Relaxed surfaces of HfSiAl2 (I4/mmm)

Miller indices refer to the conventional cell with roughly a = 3.8 Å, c = 8.9 Å. A slab's termination, or an adsorbate's site, needn't be the most stable one. Unless it was free, the lattice is the bulk crystal's, which may come from another functional.

A (112) slab (14 Al, 7 Hf and 7 Si atoms), relaxed in r2SCAN:
28
Lattice="5.2139 0 0 0 5.3959 0 0 0 28.8521" pbc="T T F"
Si 4.831 2.698 7.157
Al 2.501 1.34 7.421
Al 2.501 4.056 7.421
Hf 5.06 0 7.547
Si 3.591 0 9.691
Al 1.135 1.355 9.759
Hf 3.745 2.698 9.808
Al 1.135 4.041 9.759
Hf 2.4 0 12.113
Al 5.004 1.346 12.103
Si 2.328 2.698 12.064
Al 5.004 4.05 12.103
Si 1.026 0 14.426
Al 3.633 1.354 14.426
Hf 1.026 2.698 14.426
Al 3.633 4.042 14.426
Hf 4.865 0 16.739
Al 2.261 1.346 16.749
Al 2.261 4.05 16.749
Si 4.937 2.698 16.789
Hf 3.521 2.698 19.044
Al 0.917 1.355 19.093
Al 0.917 4.041 19.093
Si 3.674 0 19.161
Hf 2.205 0 21.305
Al 4.764 1.34 21.431
Al 4.764 4.056 21.431
Si 2.434 2.698 21.696

A (001) slab (8 Al, 4 Hf and 4 Si atoms), relaxed in r2SCAN with the first 8 atoms held:
16
Lattice="3.8155 0 0 0 3.8155 0 0 0 30.6156" pbc="T T F"
Si 0 0 11.962
Hf 1.908 1.908 11.962
Al 1.908 0 14.192
Al 0 1.908 14.192
Hf 0 0 16.423
Si 1.908 1.908 16.423
Al 1.908 0 18.654
Al 0 1.908 18.654
Si 1.908 1.908 7.261
Hf 0 0 7.466
Al 1.908 0 9.703
Al 0 1.908 9.703
Hf 1.908 1.908 20.889
Si 0 0 21.138
Al 1.908 0 23.196
Al 0 1.908 23.196

A (110) slab (24 Al, 12 Hf and 12 Si atoms), relaxed in r2SCAN:
48
Lattice="5.3959 0 0 0 8.9232 0 0 0 31.1878" pbc="T T F"
Al 1.349 2.231 7.666
Al 4.047 2.231 7.666
Si 0 4.537 8.739
Si 2.698 8.848 8.739
Hf 0 0.075 8.965
Hf 2.698 4.386 8.965
Al 1.349 6.692 9.937
Al 4.047 6.692 9.937
Al 1.349 2.231 10.286
Al 4.047 2.231 10.286
Hf 2.698 0 11.595
Hf 0 4.461 11.595
Si 2.698 4.494 11.569
Si 0 8.89 11.569
Al 1.349 6.692 12.81
Al 4.047 6.692 12.81
Al 1.349 2.231 12.94
Al 4.047 2.231 12.94
Si 0 4.475 14.249
Si 2.698 8.91 14.249
Hf 0 0 14.255
Hf 2.698 4.462 14.255
Al 1.349 2.231 15.633
Al 4.047 2.231 15.633
Al 1.349 6.692 15.554
Al 4.047 6.692 15.554
Si 0 0.014 16.939
Hf 2.698 0 16.933
Si 2.698 4.448 16.939
Hf 0 4.461 16.933
Al 1.349 6.692 18.247
Al 4.047 6.692 18.247
Al 1.349 2.231 18.378
Al 4.047 2.231 18.378
Hf 0 0 19.592
Si 2.698 0.033 19.619
Si 0 4.429 19.619
Hf 2.698 4.462 19.592
Al 1.349 6.692 20.902
Al 4.047 6.692 20.902
Al 1.349 2.231 21.251
Al 4.047 2.231 21.251
Hf 0 4.537 22.223
Hf 2.698 8.848 22.223
Si 0 0.076 22.448
Si 2.698 4.386 22.448
Al 1.349 6.692 23.522
Al 4.047 6.692 23.522

A (101) slab (16 Al, 8 Hf and 8 Si atoms), relaxed in r2SCAN:
32
Lattice="5.2139 0 0 -2.4218 7.1018 0 0 0 29.0329" pbc="T T F"
Si 2.151 5.297 7.821
Al 2.642 2.927 8.324
Al -1.19 6.773 8.378
Hf 3.737 0.498 9.291
Hf -0.039 4.195 9.262
Al 1.099 1.662 10.065
Al 2.563 5.112 10.255
Si 3.768 2.629 10.919
Si -0.086 6.172 10.986
Al 5.015 0.107 11.888
Al 1.155 3.62 11.888
Hf 2.412 1.122 12.747
Hf -1.416 4.638 12.78
Al 1.195 5.679 13.627
Al -0.194 2.128 13.652
Si 2.425 3.135 14.538
Si -1.399 6.711 14.495
Al 3.641 0.616 15.381
Al -0.17 4.167 15.406
Hf 1.036 1.622 16.286
Hf 2.442 5.208 16.253
Al 3.646 2.637 17.145
Al -0.129 6.227 17.145
Si 1.112 3.674 18.047
Si 4.893 0.115 18.114
Al -1.538 4.734 18.778
Al 2.348 1.082 18.968
Hf -0.29 2.246 19.742
Hf 1.065 5.651 19.771
Al 2.216 3.074 20.655
Al -1.616 6.919 20.709
Si -1.125 4.549 21.212
